Relaxed structures: amorphous La50Hf28Pb22 oxide

A learned potential made each cell by melting and quenching, and DFT then relaxed it at 0 K.

A cell of the glass, with its volume free (Hf11La20O61Pb9), relaxed in r2SCAN+rVV10:
101
Lattice="11.7616 0 0 0 11.7616 0 0 0 11.7616" pbc="T T T"
Hf 3.239 3.234 0.286
O 4.082 10.231 0.344
O 6.8 0.218 0.586
O 3.26 1.382 0.682
Hf 6.086 5.067 0.677
La 0.89 6.048 0.744
O 10.133 7.767 0.683
La 3.826 7.879 0.711
Hf 9.215 5.858 0.805
O 1.538 8.399 0.77
O 6.418 8.711 0.845
O 1.472 3.775 1.035
Hf 8.523 8.976 1.192
Hf 5.638 10.659 1.471
O 7.756 4.347 1.695
O 9.722 10.448 1.722
O 1.19 11.604 1.669
O 4.492 3.937 1.813
La 10.707 2.789 1.946
La 0.104 9.69 2.003
O 8.972 1.256 2.08
O 10.422 5.117 2.218
O 5.521 6.294 2.29
O 8.222 7.145 2.264
La 6.847 2.025 2.477
O 2.785 6.36 2.523
O 5.166 0.203 2.907
Pb 2.341 1.266 2.89
O 7.342 9.866 2.884
O 4.762 9.045 3.028
Hf 6.45 7.92 3.061
Hf 4.226 5.052 3.52
O 0.195 1.846 3.648
Pb 11.349 6.738 3.861
Pb 2.748 8.121 4.001
La 9.347 11.434 4.006
La 8.308 5.118 4.234
O 9.166 2.97 4.3
O 5.886 4.107 4.343
O 11.239 10.016 4.28
O 7.159 1.068 4.54
O 3.009 4.037 4.786
O 6.848 7.321 4.862
La 5.899 10.89 4.853
O 10.733 4.998 4.977
O 3.918 6.496 5.059
O 1.191 6.915 5.494
La 11.391 2.71 5.626
O 10.093 7.437 5.589
O 8.053 10.244 5.698
Pb 2.152 11.599 5.888
O 4.018 10.237 6.125
Pb 8.116 2.266 6.188
La 4.963 2.883 6.261
Hf 2.335 5.341 6.26
O 9.701 0.733 6.394
La 11.703 8.997 6.375
O 8.548 5.562 6.621
La 8.142 7.986 6.754
O 0.641 4.574 6.891
Pb 4.83 7.722 6.86
O 3.609 1.129 6.983
Hf 10.68 5.704 6.959
O 6.497 0.435 7.204
O 0.959 1.678 7.257
O 3.261 3.871 7.493
O 1.308 10.493 7.62
Hf 8.232 11.138 7.614
O 3.012 6.621 7.745
O 9.931 9.823 7.834
O 11.39 7.232 8.049
La 4.711 10.879 8.249
O 5.931 3.506 8.329
O 10.074 4.235 8.267
O 6.065 6.463 8.331
O 6.919 9.722 8.296
La 11.329 0.151 8.634
Hf 2.541 2.086 8.559
La 7.903 4.965 8.818
O 8.59 7.294 9.02
O 8.928 0.409 9.181
Pb 2.108 8.02 9.322
La 4.216 5.199 9.364
O 4.243 8.793 9.404
O 4.003 0.931 9.567
O 1.292 1.149 9.832
Pb 6.07 1.862 9.921
La 10.387 8.456 9.939
Pb 11.492 3.648 10.041
O 2.809 3.435 10.1
La 6.608 8.117 10.11
O 11.39 10.601 10.641
O 2.469 6.327 10.83
O 8.493 9.497 11.046
O 5.312 3.636 11.211
O 10.654 5.459 11.207
O 7.664 5.742 11.236
O 5.161 6.412 11.264
La 2.135 11.387 11.314
O 10.336 2.259 11.412
La 9.167 0.229 11.553

A cell of the glass, with its volume free (Hf11La20O61Pb9), relaxed in r2SCAN+rVV10:
101
Lattice="11.9075 0 0 0 11.9075 0 0 0 11.9075" pbc="T T T"
La 2.643 2.175 0.092
O 11.042 5.489 0.054
Hf 11.611 0.736 0.172
Pb 1.588 5.717 0.534
O 9.621 0.29 0.672
La 5.46 11.258 0.683
O 1.358 11.539 0.866
O 6.416 3.925 1.021
O 5.127 6.267 1.018
O 4.788 9.098 0.963
O 7.141 1.203 1.096
O 3.378 4.265 1.112
O 0.514 1.99 1.584
O 4.349 1.357 1.774
Pb 10.958 3.617 2.133
O 11.014 7.754 2.098
O 7.178 7.382 2.241
Hf 5.916 2.403 2.27
Hf 8.592 0.352 2.428
O 1.005 4.849 2.554
Hf 6.351 5.532 2.6
La 8.981 8.803 2.645
O 7.281 10.722 2.622
La 2.29 0.322 2.905
Hf 2.987 4.51 3.206
La 4.583 8.363 3.192
O 4.999 3.954 3.274
O 9.836 10.871 3.437
O 9.866 1.511 3.545
O 4.203 10.814 3.475
O 2.821 6.679 3.555
O 7.078 1.477 3.666
O 2.464 2.61 3.717
O 7.823 4.747 3.693
La 11.64 6.588 3.968
O 5.571 6.426 4.218
O 11.022 4.328 4.542
O 9.529 7.692 4.543
O 0.727 0.413 4.694
La 6.182 11.28 4.664
Hf 10.577 0.073 5.015
La 8.654 2.928 5.019
O 2.922 4.739 5.288
La 0.84 2.797 5.436
La 7.61 6.525 5.451
O 6.958 9.118 5.481
O 3.996 8.466 5.646
Hf 2.943 6.787 5.677
O 1.03 7.252 5.902
Pb 4.363 3.091 6.026
O 8.706 11.646 6.01
O 11.261 10.389 6.16
Pb 1.604 10.685 6.228
O 10.746 1.719 6.251
La 9.235 9.302 6.563
O 8.335 4.6 6.674
O 7.392 2.03 6.788
O 5.705 11.504 6.997
O 2.452 2.74 7.122
Pb 10.596 4.885 7.117
O 9.729 6.957 7.182
La 5.526 9.215 7.43
O 3.347 6.386 7.646
O 6.658 6.975 7.705
Hf 7.543 0.244 7.756
O 5.128 4.308 7.882
O 1.292 11.63 8.128
La 0.299 7.887 8.159
O 7.703 10.104 8.275
La 7.258 3.559 8.477
La 11.399 1.106 8.65
O 0.08 3.318 8.654
Hf 5.073 6.188 8.738
La 2.269 4.323 8.845
O 10.178 8.801 8.914
Pb 4.378 1.212 9.037
O 9.095 0.566 9.12
O 0.196 5.915 9.237
La 8.686 6.852 9.215
O 2.065 8.862 9.168
O 6.573 1.318 9.291
O 9.429 4.631 9.375
O 5.126 8.101 9.645
O 6.387 5.464 10.234
O 3.709 5.814 10.343
La 9.134 10.342 10.344
La 1.791 10.902 10.334
Hf 11.236 4.252 10.358
O 4.24 3.116 10.535
O 1.09 1.264 10.58
O 11.337 11.188 10.624
O 3.874 0.06 10.909
Pb 3.262 8.022 10.909
O 1.319 4.026 11.037
O 10.677 2.418 11.116
Pb 8.369 1.925 11.155
O 8.935 7.95 11.414
O 7.115 10.166 11.489
Hf 4.968 4.703 11.625
Pb 11.143 7.725 11.817
La 6.542 7.95 11.833

A cell of the glass, with its volume free (Hf11La20O60Pb8), relaxed in r2SCAN+rVV10:
99
Lattice="11.7232 0 0 0 11.7232 0 0 0 11.7232" pbc="T T T"
O 11.716 5.273 0.016
La 8.125 8.733 0
La 7.061 3.921 0.274
Pb 11.57 7.412 0.426
La 8.676 0.414 0.638
La 3.656 2.024 0.631
O 5.668 8.726 0.553
O 4.8 4.509 0.761
O 1.702 3.467 0.913
Pb 2.818 9.248 0.991
Pb 10.465 3.814 1.211
O 4.249 11.118 1.407
O 1.124 10.511 1.462
O 9.834 7.854 1.777
O 7.633 2.142 1.941
O 7.55 10.333 1.864
Hf 5.717 9.576 2.459
O 7.686 4.777 2.564
O 10.063 11.415 2.627
Pb 4.918 5.513 2.713
Hf 1.626 3.599 2.933
O 2.808 1.95 2.953
O 3.735 9.015 3.007
O 11.674 4.678 3.081
La 11.513 9.434 3.201
La 8.44 6.845 3.283
O 2.807 5.018 3.538
O 6.554 8.093 3.482
Pb 11.392 1.108 3.642
Hf 7.285 3.073 3.687
O 5.412 3.542 3.745
La 3.236 11.452 3.814
O 5.767 10.863 4.032
La 8.233 10.893 4.143
O 1.269 7.951 4.315
O 0.911 11.176 4.398
O 9.564 8.977 4.607
O 7.472 1.382 4.875
La 0.524 5.9 4.932
O 9.9 6.46 5.097
La 3.542 7.942 5.106
O 1.438 3.316 5.192
O 10.234 0.397 5.438
La 3.728 3.251 5.391
O 4 1.068 5.486
O 7.975 4.043 5.455
O 3.734 10.009 6.001
O 4.198 5.613 6.245
O 10.806 3.758 6.275
Hf 9.149 8.25 6.443
La 5.667 11.668 6.393
Hf 9.365 5.127 6.535
La 9.001 1.952 6.585
O 7.777 9.73 6.595
Pb 0.148 11.301 6.8
O 7.654 6.576 6.877
Hf 0.889 3.388 7.243
O 1.146 5.429 7.16
O 2.646 7.729 7.336
La 6.124 4.706 7.39
O 10.417 9.348 7.526
O 10.046 6.668 7.695
O 1.648 1.467 7.753
O 5.192 2.463 7.794
O 2.884 3.713 7.768
Pb 6.061 8.283 7.84
O 7.442 0.749 7.928
Hf 3.016 5.87 7.955
O 8.947 3.924 8.192
La 2.91 9.895 8.262
O 10.334 1.146 8.449
O 4.533 0.031 8.568
Hf 3.314 1.771 8.82
O 5.007 6.206 8.756
Pb 0.011 7.868 8.815
La 8.855 10.764 8.932
Hf 6.532 1.954 9.336
O 0.204 3.619 9.267
O 7.711 8.409 9.273
O 0.898 10.05 9.38
O 6.633 3.941 9.574
La 8.598 6.069 9.608
O 4.389 8.875 9.717
Hf 10.031 2.721 9.798
O 2.471 5.875 10
O 3.026 3.076 10.33
O 8.289 1.819 10.379
O 2.781 0.506 10.515
O 10.112 7.586 10.563
Hf 1.469 4.316 10.72
O 7.322 10.86 10.71
La 5.083 10.822 10.875
O 5.55 1.599 11.003
O 9.271 4.273 10.962
La 4.839 6.814 10.991
La 0.455 11.515 11.044
O 9.981 10.629 11.052
O 10.882 1.875 11.421
O 7.108 6.365 11.441

A cell of the glass, with its volume free (Hf11La20O61Pb9), relaxed in r2SCAN+rVV10:
101
Lattice="11.8217 0 0 0 11.8217 0 0 0 11.8217" pbc="T T T"
Pb 8.551 11.473 0.016
O 11.747 6.088 0.236
Pb 6.885 6.413 0.227
O 9.38 9.38 0.195
O 4.193 2.327 0.722
O 1.808 11.31 0.669
O 9.21 6.699 0.819
O 10.227 0.589 1.039
O 9.87 3.886 0.998
La 5.449 9.713 1.057
La 2.179 8.152 1.306
Hf 3.268 0.679 1.419
O 3.459 6.037 1.697
O 7.157 1.505 1.918
O 11.629 8.3 1.9
O 6.493 7.647 1.957
Pb 5.947 3.337 2.179
Pb 2.041 4.475 2.426
La 0.166 11.507 2.357
O 1.809 1.459 2.527
O 7.161 10.562 2.456
La 9.326 2.171 2.588
La 10.784 5.64 2.593
La 8.573 8.6 2.667
O 4.035 8.829 2.739
O 4.397 11.576 2.795
O 1.756 10.012 3.54
Hf 6.481 0.31 3.58
O 10.167 10.178 3.563
O 1.016 6.129 3.692
La 5.018 6.877 3.752
O 5.518 2.148 4.03
O 6.378 4.814 4.038
O 9.818 7.085 4.05
O 10.937 1.098 4.133
O 9.778 4.049 4.119
O 3.296 3.893 4.156
Hf 3.685 10.206 4.263
O 8.238 0.77 4.357
La 0.04 8.512 4.399
O 7.052 7.635 4.728
Pb 2.495 1.864 4.828
O 5.589 11.029 5.09
Hf 9.765 11.42 5.116
Hf 5.132 3.758 5.362
La 8.229 5.663 5.378
O 4.255 8.65 5.526
O 4.302 5.615 5.799
La 10.731 2.822 5.927
La 1.858 5.53 5.976
O 11.335 10.281 6.001
O 1.517 7.948 6.101
O 2.968 10.904 6.082
O 1.129 3.208 6.223
O 8.451 10.493 6.312
La 6.607 9.071 6.421
O 4.152 2.433 6.635
O 10.035 0.793 6.849
O 6.505 4.275 6.778
Pb 0.818 0.039 7.016
Hf 2.858 9.03 7.119
O 9.312 4.22 7.203
La 5.012 0.221 7.352
O 8.826 7.091 7.465
O 11.817 5.986 7.631
O 7.054 1.201 7.685
Pb 11.206 8.892 7.869
O 2.674 4.955 8.069
La 4.928 5.599 8.126
Hf 8.611 11.7 8.124
O 1.368 10.018 8.197
O 6.071 7.706 8.35
Hf 9.989 5.714 8.367
O 3.125 7.588 8.51
O 4.17 9.969 8.545
La 2.463 2.73 8.592
O 7.062 10.429 8.587
La 7.562 3.193 8.672
O 9.768 10.278 9.052
O 3.84 0.939 9.292
O 0.903 0.956 9.315
La 8.198 8.54 9.487
O 9.055 1.317 9.607
O 5.31 3.69 9.65
La 1.303 6.09 9.664
O 11.1 4.416 9.774
Hf 4.672 8.338 9.764
O 8.512 5.115 9.92
O 10.305 7.103 10.033
La 2.368 10.874 10.251
O 4.445 6.415 10.392
Pb 11.101 1.927 10.567
O 2.136 4.075 10.556
Pb 5.524 1.322 10.726
O 6.399 8.46 11.016
O 0.85 8.628 11.069
Hf 10.028 5.164 11.318
O 3.619 8.97 11.406
La 4.047 4.521 11.522
Hf 10.928 8.084 11.82
O 4.398 11.541 11.758

A cell of the glass, with its volume free (Hf12La20O63Pb9), relaxed in r2SCAN+rVV10:
104
Lattice="12.1794 0 0 0 12.1794 0 0 0 12.1794" pbc="T T T"
La 3.512 11.575 0.011
O 2.308 5.132 0.436
O 5.613 5.092 0.544
O 8.947 0.63 0.731
La 12.061 5.81 0.841
O 8.381 9.993 0.774
O 5.569 11.039 0.947
O 10.867 3.761 1.049
O 10.897 7.817 1.176
O 4.201 2.626 1.332
O 7.13 2.861 1.368
O 4.49 7.423 1.649
O 1.829 7.703 1.58
La 6.365 8.961 1.703
La 0.529 9.552 1.72
O 2.354 11.351 1.994
Pb 3.721 4.701 2.108
La 5.76 1.021 2.47
La 9.187 11.233 2.616
Pb 7.253 4.317 3.139
O 11.746 5.494 3.15
O 10.955 9.838 3.227
Pb 11.254 3.16 3.261
Hf 3.396 7.949 3.271
O 4.499 9.742 3.313
Pb 9.853 7.916 3.401
O 7.808 9.305 3.53
O 7.329 12.072 3.735
O 1.93 9.229 3.845
Hf 2.958 11.125 3.944
O 9.167 3.596 4.127
O 4.265 0.485 4.156
O 10.346 0.57 4.173
O 6.358 2.629 4.245
O 2.312 6.388 4.217
O 4.611 7.331 4.771
Hf 0.459 5.958 4.86
O 1.201 11.541 4.922
La 6.205 10.337 5.081
La 8.405 1.461 5.251
O 11.863 4.174 5.545
O 11.723 7.54 5.538
Hf 11.496 11.995 5.629
O 3.745 10.353 5.872
La 4.893 1.983 5.986
O 3.655 4.091 5.976
Hf 3.549 6.194 6.042
La 1.324 9.338 6.136
La 9.644 4.894 6.238
O 8.717 6.949 6.268
O 11.378 10.204 6.44
O 6.622 0.287 6.501
O 1.557 5.675 6.597
O 9.775 0.213 6.869
O 0.229 1.097 6.877
La 1.567 3.344 6.856
O 7.318 9.435 7.026
O 8.951 2.856 7.19
O 3.029 1.457 7.331
O 5.096 6.014 7.331
O 2.82 7.775 7.291
La 10.269 8.345 7.318
La 7.059 7.21 7.862
O 11.044 5.926 7.959
Pb 4.099 9.603 7.962
O 5.96 3.281 8.074
La 7.921 11.363 8.182
O 2.075 10.684 8.33
O 8.273 5.175 8.448
Hf 1.695 0.571 8.517
La 10.697 1.66 8.49
Hf 4.725 4.695 8.848
La 1.056 6.46 8.763
O 0.142 8.619 8.798
Hf 7.844 3.219 8.899
O 2.706 4.719 8.91
O 0.822 2.425 8.977
O 9.155 7.566 9.346
Pb 5.007 0.987 9.352
O 12.163 11.866 9.411
O 8.273 1.325 9.556
O 6.053 11.15 9.634
Hf 9.97 5.638 9.71
O 9.853 3.558 9.822
O 5.767 6.091 9.852
Hf 0.786 10.078 9.949
O 2.789 0.67 10.228
O 9.212 10.729 10.229
O 4.372 3.445 10.49
O 11.755 6.033 10.624
O 7.143 3.744 10.82
Pb 2.113 3.251 10.855
O 2.299 9.829 11.217
Pb 10.667 12.016 11.308
O 8.951 5.706 11.537
Hf 6.921 5.9 11.461
O 5.56 1.12 11.625
La 9.487 8.53 11.572
O 11.689 10.072 11.615
La 7.32 11.647 11.565
Pb 3.173 7.208 12.039
O 7.117 7.768 11.977
La 9.149 2.915 12.147
Hf 5.567 3.088 12.095

A cell of the glass, with its volume free (Hf11La20O61Pb9), relaxed in r2SCAN+rVV10:
101
Lattice="11.9222 0 0 0 11.9222 0 0 0 11.9222" pbc="T T T"
Pb 0.894 6.883 0.017
O 5.761 11.223 0.245
O 3.439 2.459 0.296
O 3.374 8.957 0.308
O 7.466 4.683 0.532
O 10.044 3.011 0.594
O 4.101 5.198 0.593
O 0.221 4.888 0.882
Hf 10.322 9.168 1.02
O 8.436 0.646 1.067
Hf 8.015 2.623 1.113
O 8.868 7.616 1.234
O 11.53 10.778 1.158
La 6.96 9.332 1.349
La 4.382 0.766 1.53
O 5.979 2.563 1.582
La 1.848 9.83 1.777
Hf 7.905 5.958 1.937
O 6.228 7.153 1.862
La 2.546 4.244 1.968
O 11.868 8.142 1.964
Pb 10.168 0.221 2.412
O 9.053 10.179 2.541
O 1.348 2.283 2.726
La 11.226 3.471 2.669
O 9.678 5.401 2.917
O 8.377 3.014 3.048
O 3.168 11.22 2.989
O 3.25 8.315 3.612
O 0.893 5.021 3.745
O 7.104 5.358 3.705
O 6.421 9.564 3.707
O 4.275 1.517 3.81
O 3.967 4.907 3.773
La 11.237 6.935 3.917
La 5.243 6.956 3.949
La 5.749 3.199 4.099
La 1.917 0.872 4.345
Hf 8.162 10.36 4.523
Hf 8.818 4.37 4.635
O 1.08 10.161 4.56
La 4.841 11.165 4.691
O 6.953 0.107 4.892
O 10.457 3.164 4.881
O 9.642 8.824 4.853
O 9.711 11.66 5.142
Hf 2.346 8.704 5.255
O 0.943 7.334 5.48
O 9.707 5.891 5.614
La 2.265 5.059 5.658
O 7.437 3.702 5.908
Pb 11.19 10.171 5.94
O 6.316 6.889 6.043
O 0.457 0.563 6.213
O 4.439 3.797 6.306
O 3.602 9.955 6.326
O 3.42 0.834 6.368
O 7.474 9.803 6.395
Pb 10.45 1.613 6.469
O 3.434 7.269 6.582
La 8.584 7.605 6.616
La 7.186 0.24 7.349
Pb 6.147 4.904 7.316
O 2.069 3.307 7.523
Hf 3.964 2.284 7.658
La 5.644 8.692 7.655
La 1.956 11.426 7.711
O 1.349 5.813 7.781
O 5.905 2.021 7.976
Pb 10.905 5.601 8.191
Hf 2.518 7.396 8.343
O 1.32 8.995 8.444
O 10.165 7.737 8.472
O 7.292 7.382 8.607
O 8.818 0.666 8.927
O 6.182 10.791 8.971
O 3.493 0.575 9.143
Pb 8.393 3.1 9.217
Hf 1.954 4.378 9.249
O 4.001 8.46 9.28
Pb 11.217 9.447 9.387
O 0.891 0.488 9.585
O 10.59 2.809 9.63
O 3.598 3.112 9.622
O 3.196 5.935 9.663
O 0.354 5.52 10.088
O 9.605 5.26 10.412
Pb 10.848 0.788 10.48
La 8.546 7.43 10.493
La 4.286 10.487 10.533
Hf 2.41 1.497 10.629
O 1.088 3.096 10.683
La 7.698 11.705 10.852
O 7.344 2.258 11.022
Hf 11.094 4.119 11.141
O 11.108 8.179 11.246
O 6.419 8.389 11.221
La 5.282 3.619 11.401
La 4.521 7.18 11.466
O 8.971 9.818 11.505
O 2.75 11.821 11.834
